Relaxed structures from a DFT study of these cases:
- dichlorobis(cyclopentadienyl)hafnium adsorbed on a full inhibitor layer of acetic acid (bound by AcOH → C2H3O2* + ½ H2; 7.6 per nm²) on bare Ru(0001)
- the reaction [C2H3O2]* + HfCp2Cl2 → Cl* + [C2H3O2]Hf(C5H5)2Cl* (HfCp2Cl2 = dichlorobis(cyclopentadienyl)hafnium) at a full inhibitor layer of acetic acid (bound by AcOH → C2H3O2* + ½ H2; 7.6 per nm²) on bare Ru(0001)
- the reaction HfCp2Cl2 → Hf(C5H5)2Cl* + Cl* (HfCp2Cl2 = dichlorobis(cyclopentadienyl)hafnium) at a full inhibitor layer of acetic acid (bound by AcOH → C2H3O2* + ½ H2; 7.6 per nm²) on bare Ru(0001)
- the reaction HfCp2Cl2 → C10H9Cl2Hf* + H* (by C-H scission; HfCp2Cl2 = dichlorobis(cyclopentadienyl)hafnium) at a full inhibitor layer of acetic acid (bound by AcOH → C2H3O2* + ½ H2; 7.6 per nm²) on bare Ru(0001)
- dichlorobis(cyclopentadienyl)hafnium adsorbed on a full inhibitor layer of acetic acid (bound by AcOH → C2H3O2* + ½ H2; 7.6 per nm²), less one molecule per cell, on bare Ru(0001)
- the reaction HfCp2Cl2 → Hf(C5H5)2Cl* + Cl* (HfCp2Cl2 = dichlorobis(cyclopentadienyl)hafnium) at a full inhibitor layer of acetic acid (bound by AcOH → C2H3O2* + ½ H2; 7.6 per nm²), less one molecule per cell, on bare Ru(0001)
- the reaction [C2H3O2]* + HfCp2Cl2 → Cl* + [C2H3O2]Hf(C5H5)2Cl* (HfCp2Cl2 = dichlorobis(cyclopentadienyl)hafnium) at a full inhibitor layer of acetic acid (bound by AcOH → C2H3O2* + ½ H2; 7.6 per nm²), less one molecule per cell, on bare Ru(0001)
- the reaction HfCp2Cl2 → C10H9Cl2Hf* + H* (by C-H scission; HfCp2Cl2 = dichlorobis(cyclopentadienyl)hafnium) at a full inhibitor layer of acetic acid (bound by AcOH → C2H3O2* + ½ H2; 7.6 per nm²), less one molecule per cell, on bare Ru(0001)

They can include metastable forms and reference structures, such as a clean host or a free molecule. Learned potentials proposed many of the starting structures, and made any amorphous part.

A slab (C32Cl2H43HfO22Ru100), relaxed in r2SCAN+rVV10 with the first 50 atoms held:
200
Lattice="13.485 0 0 -6.7425 11.6784 0 0 0 30" pbc="T T F"
Ru 0 1.557 6
Ru 2.697 1.557 6
Ru 5.394 1.557 6
Ru 8.091 1.557 6
Ru 10.788 1.557 6
Ru -1.349 3.893 6
Ru 1.348 3.893 6
Ru 4.045 3.893 6
Ru 6.742 3.893 6
Ru 9.439 3.893 6
Ru -2.697 6.229 6
Ru 0 6.229 6
Ru 2.697 6.229 6
Ru 5.394 6.229 6
Ru 8.091 6.229 6
Ru -4.046 8.564 6
Ru -1.349 8.564 6
Ru 1.348 8.564 6
Ru 4.045 8.564 6
Ru 6.742 8.564 6
Ru -5.394 10.9 6
Ru -2.697 10.9 6
Ru 0 10.9 6
Ru 2.697 10.9 6
Ru 5.394 10.9 6
Ru 1.348 0.779 8.126
Ru 4.045 0.779 8.126
Ru 6.742 0.779 8.126
Ru 9.439 0.779 8.126
Ru 12.136 0.779 8.126
Ru 0 3.114 8.126
Ru 2.697 3.114 8.126
Ru 5.394 3.114 8.126
Ru 8.091 3.114 8.126
Ru 10.788 3.114 8.126
Ru -1.349 5.45 8.126
Ru 1.348 5.45 8.126
Ru 4.045 5.45 8.126
Ru 6.742 5.45 8.126
Ru 9.439 5.45 8.126
Ru -2.697 7.786 8.126
Ru 0 7.786 8.126
Ru 2.697 7.786 8.126
Ru 5.394 7.786 8.126
Ru 8.091 7.786 8.126
Ru -4.046 10.121 8.126
Ru -1.349 10.121 8.126
Ru 1.348 10.121 8.126
Ru 4.045 10.121 8.126
Ru 6.742 10.121 8.126
Ru 0.002 1.564 10.242
Ru 8.09 1.552 10.245
Ru 4.049 3.891 10.244
Ru -0.004 6.23 10.249
Ru 2.687 6.225 10.238
Ru 1.35 8.565 10.249
Ru 4.049 8.569 10.249
Ru -5.398 10.895 10.249
Ru 5.39 10.908 10.249
Ru 2.703 1.553 10.252
Ru 5.397 1.556 10.254
Ru 10.792 1.56 10.257
Ru -1.348 3.893 10.252
Ru 1.35 3.895 10.251
Ru 6.745 3.899 10.251
Ru 9.443 3.888 10.257
Ru -2.709 6.228 10.257
Ru 5.393 6.229 10.252
Ru 8.092 6.231 10.259
Ru -4.046 8.552 10.262
Ru -1.348 8.565 10.257
Ru 6.756 8.551 10.257
Ru -2.695 10.898 10.259
Ru -0.005 10.898 10.253
Ru 2.699 10.9 10.257
Ru 1.345 0.755 12.276
Ru 4.076 0.793 12.3
Ru 6.772 0.754 12.287
Ru 9.482 0.794 12.302
Ru 12.139 0.778 12.281
Ru 0.034 3.111 12.289
Ru 2.68 3.122 12.285
Ru 5.392 3.094 12.283
Ru 8.091 3.107 12.267
Ru 10.823 3.138 12.3
Ru -1.37 5.439 12.282
Ru 4.037 5.449 12.265
Ru 9.391 5.425 12.317
Ru 1.338 5.477 12.286
Ru 6.688 5.47 12.318
Ru -2.634 7.759 12.329
Ru 0.03 7.772 12.29
Ru 2.734 7.801 12.275
Ru 5.401 7.79 12.259
Ru -1.358 10.098 12.301
Ru 1.333 10.139 12.29
Ru 4.042 10.099 12.292
Ru 6.721 10.106 12.266
Ru -4.064 10.197 12.311
Ru 8.008 7.788 12.398
H -4.08 8.535 13.077
O 1.337 0.586 14.343
O 6.931 0.6 14.341
O 12.016 0.718 14.332
O 5.325 2.918 14.336
O 0.255 3.093 14.348
O 8.11 3.179 14.295
O -1.453 5.314 14.339
O 4.114 5.481 14.306
O 1.295 5.669 14.346
O 2.961 7.924 14.343
H 6.145 9.926 14.279
O 9.774 0.858 14.381
O 4.219 0.969 14.381
O 2.495 3.143 14.352
O 11.027 3.314 14.39
O 9.134 5.172 14.386
O 6.352 5.488 14.418
O 0.215 7.631 14.354
O -2.473 7.891 14.393
C 7.647 8.174 14.425
O -1.467 9.902 14.361
O 3.945 9.93 14.392
O 1.249 10.308 14.364
O -4.137 10.428 14.377
C 10.909 0.824 14.927
C 4.816 1.931 14.932
C 1.375 3.089 14.925
C 8.558 4.178 14.913
C -1.948 4.327 14.942
C 5.204 5.474 14.935
C 0.785 6.665 14.925
C -2.004 8.922 14.947
C 3.391 8.944 14.944
C 6.683 9.168 14.87
C 0.751 11.319 14.931
C -4.764 11.36 14.942
H 8.881 6.819 15.609
C 8.154 7.611 15.576
C 6.487 9.108 16.216
C 10.991 0.902 16.426
C 4.945 1.935 16.428
C 1.372 3.044 16.425
C 8.385 4.112 16.4
C -1.925 4.404 16.441
C 5.06 5.541 16.432
C 0.845 6.683 16.425
C 3.206 8.945 16.433
C -2.101 8.965 16.439
C -4.755 11.382 16.436
C 0.827 11.381 16.428
H 7.333 3.922 16.596
H 2.147 9.09 16.628
H 11.84 1.527 16.698
H 5.914 2.352 16.697
H 4.148 5.026 16.729
H 4.966 6.597 16.694
H -3.041 8.5 16.732
H 1.849 11.197 16.745
H 1.069 0.145 16.818
H 2.84 0.289 16.78
H 7.25 0.676 16.786
H 4.845 0.931 16.834
H 2.219 2.47 16.787
H 0.449 2.599 16.789
H 8.937 3.252 16.779
H 1.458 4.063 16.806
H -0.894 4.307 16.775
H -2.298 5.381 16.754
H 0.039 6.064 16.818
H 1.799 6.28 16.76
H 0.711 7.692 16.802
H 3.486 7.976 16.84
C 7.445 8.132 16.771
H 5.837 9.755 16.783
H -2.058 9.988 16.805
H -4.632 10.366 16.795
H 4.434 11.58 16.819
H 10.07 1.29 16.855
H 4.177 2.581 16.855
H 10.973 3.617 16.899
H 8.71 5.016 16.903
H -1.289 8.383 16.877
H 3.767 9.738 16.914
H 0.188 10.605 16.855
H 5.924 5.137 16.951
H 6.951 7.254 17.259
H 5.072 8.254 18.432
Hf 8.196 8.363 18.879
H 6.038 10.656 19.128
Cl 9.296 6.313 19.168
C 5.727 8.453 19.265
Cl -3.583 9.924 19.334
C 6.237 9.72 19.632
H 6.087 6.426 20.116
C 6.262 7.491 20.151
C 7.066 9.546 20.765
C 7.093 8.169 21.079
H -5.861 10.321 21.266
H 7.669 7.707 21.868

A slab (C32Cl2H43HfO22Ru100), relaxed in r2SCAN+rVV10 with the first 50 atoms held:
200
Lattice="13.485 0 0 -6.7425 11.6784 0 0 0 30" pbc="T T F"
Ru 0 1.557 6
Ru 2.697 1.557 6
Ru 5.394 1.557 6
Ru 8.091 1.557 6
Ru 10.788 1.557 6
Ru -1.349 3.893 6
Ru 1.348 3.893 6
Ru 4.045 3.893 6
Ru 6.742 3.893 6
Ru 9.439 3.893 6
Ru -2.697 6.229 6
Ru 0 6.229 6
Ru 2.697 6.229 6
Ru 5.394 6.229 6
Ru 8.091 6.229 6
Ru -4.046 8.564 6
Ru -1.349 8.564 6
Ru 1.348 8.564 6
Ru 4.045 8.564 6
Ru 6.742 8.564 6
Ru -5.394 10.9 6
Ru -2.697 10.9 6
Ru 0 10.9 6
Ru 2.697 10.9 6
Ru 5.394 10.9 6
Ru 1.348 0.779 8.126
Ru 4.045 0.779 8.126
Ru 6.742 0.779 8.126
Ru 9.439 0.779 8.126
Ru 12.136 0.779 8.126
Ru 0 3.114 8.126
Ru 2.697 3.114 8.126
Ru 5.394 3.114 8.126
Ru 8.091 3.114 8.126
Ru 10.788 3.114 8.126
Ru -1.349 5.45 8.126
Ru 1.348 5.45 8.126
Ru 4.045 5.45 8.126
Ru 6.742 5.45 8.126
Ru 9.439 5.45 8.126
Ru -2.697 7.786 8.126
Ru 0 7.786 8.126
Ru 2.697 7.786 8.126
Ru 5.394 7.786 8.126
Ru 8.091 7.786 8.126
Ru -4.046 10.121 8.126
Ru -1.349 10.121 8.126
Ru 1.348 10.121 8.126
Ru 4.045 10.121 8.126
Ru 6.742 10.121 8.126
Ru 0.007 1.564 10.246
Ru 4.046 8.561 10.245
Ru 6.745 8.558 10.228
Ru -5.395 10.902 10.247
Ru 5.396 10.909 10.241
Ru 2.704 1.555 10.26
Ru 5.397 1.557 10.262
Ru 8.092 1.552 10.25
Ru 10.79 1.562 10.258
Ru -1.346 3.892 10.256
Ru 1.351 3.899 10.256
Ru 4.051 3.89 10.256
Ru 6.741 3.897 10.257
Ru 9.443 3.893 10.263
Ru -2.706 6.227 10.257
Ru 0 6.228 10.254
Ru 2.691 6.225 10.256
Ru 5.388 6.224 10.261
Ru 8.088 6.22 10.274
Ru -4.042 8.553 10.258
Ru -1.354 8.564 10.259
Ru 1.351 8.566 10.25
Ru -2.696 10.899 10.26
Ru -0.007 10.896 10.258
Ru 2.695 10.904 10.255
Ru 1.353 0.742 12.286
Ru 6.773 0.749 12.294
Ru 4.07 0.788 12.313
Ru 9.487 0.794 12.31
Ru 12.143 0.778 12.278
Ru 0.037 3.111 12.293
Ru 2.675 3.117 12.291
Ru 5.396 3.087 12.299
Ru 8.097 3.115 12.268
Ru 10.825 3.136 12.307
Ru -1.369 5.443 12.281
Ru 9.404 5.44 12.327
Ru 1.34 5.482 12.306
Ru 4.033 5.453 12.287
Ru 6.693 5.458 12.336
Ru -2.704 7.789 12.306
Ru 0.021 7.775 12.283
Ru 2.727 7.811 12.284
Ru 5.422 7.798 12.261
Ru 8.068 7.795 12.282
Ru -4.071 10.134 12.287
Ru -1.374 10.091 12.306
Ru 1.331 10.136 12.293
Ru 4.049 10.109 12.271
Ru 6.731 10.086 12.254
H 4.082 4.712 14.16
O 12.034 0.724 14.323
O 8.163 3.214 14.279
O -1.445 5.328 14.331
O 0.136 7.632 14.336
Cl 6.724 8.558 14.261
O 1.343 0.499 14.355
O 6.94 0.574 14.355
O 9.789 0.835 14.396
O 4.21 0.94 14.407
O 5.35 2.876 14.358
O 0.249 3.062 14.365
O 2.486 3.096 14.37
O 11.05 3.321 14.411
O 9.173 5.223 14.426
O 1.292 5.708 14.401
O -2.664 7.951 14.373
O 2.905 8.021 14.37
O -1.514 9.885 14.365
O 4.039 9.949 14.355
O -4.25 10.259 14.368
O 1.263 10.282 14.369
O 6.525 5.532 14.557
H 3.791 6.402 14.798
C 10.929 0.765 14.93
C 1.363 3.023 14.942
C 8.655 4.179 14.921
C -1.909 4.333 14.946
C 0.706 6.689 14.94
C -2.106 8.93 14.941
C 3.497 8.982 14.938
C -4.861 11.2 14.939
C 0.742 11.279 14.939
C 4.81 1.901 14.955
C 4.191 5.409 15.02
C 5.618 5.493 15.386
H 3.575 4.96 15.796
C 11.031 0.742 16.429
C 1.373 2.898 16.44
C 8.585 3.977 16.399
C -1.811 4.424 16.443
C 0.655 6.766 16.439
H 8.316 7.038 16.357
C 3.653 8.886 16.425
C -2.132 8.974 16.442
C -4.984 11.144 16.435
C 0.744 11.312 16.439
C 4.915 1.944 16.454
H 9.126 3.062 16.643
H 4.418 8.13 16.619
H 5.963 2.063 16.729
H 7.546 3.812 16.667
H -0.759 4.429 16.719
O 5.882 5.559 16.676
H -5.949 11.548 16.739
H 5.001 11.65 16.721
H 7.792 0.623 16.78
H 11.442 1.697 16.754
H 2.217 2.29 16.754
H 0.442 2.456 16.79
H 4.382 2.824 16.819
H -2.249 5.374 16.757
H -0.377 6.63 16.756
H 0.96 7.762 16.756
H -2.76 8.183 16.845
H -1.113 8.867 16.815
H -2.503 9.947 16.764
H -4.862 10.124 16.788
H 1.405 10.549 16.845
H -0.273 11.133 16.79
H 2.541 0.085 16.877
H 10.066 0.578 16.903
H 4.511 1.044 16.913
H 11.171 3.608 16.948
H 1.486 3.891 16.884
H 1.278 6.008 16.907
H 2.731 8.548 16.892
H 3.973 9.831 16.852
H 8.984 4.811 16.961
H 6.453 8.836 17
C 8.064 7.351 17.363
H 3.251 6.259 17.583
C 7.053 8.285 17.707
Hf 6.215 6.107 18.567
C 3.711 6.191 18.555
C 8.622 6.869 18.561
H 9.386 6.113 18.654
H 3.877 3.995 18.885
H 4.056 8.326 19.074
C 7.022 8.405 19.117
C 4.044 5.001 19.237
C 4.164 7.283 19.327
Cl 7.3 4.131 19.428
C 7.972 7.508 19.652
H 6.376 9.057 19.683
C 4.672 5.36 20.455
C 4.756 6.762 20.511
H 8.178 7.338 20.698
H 5.066 4.673 21.185
H 5.191 7.341 21.311
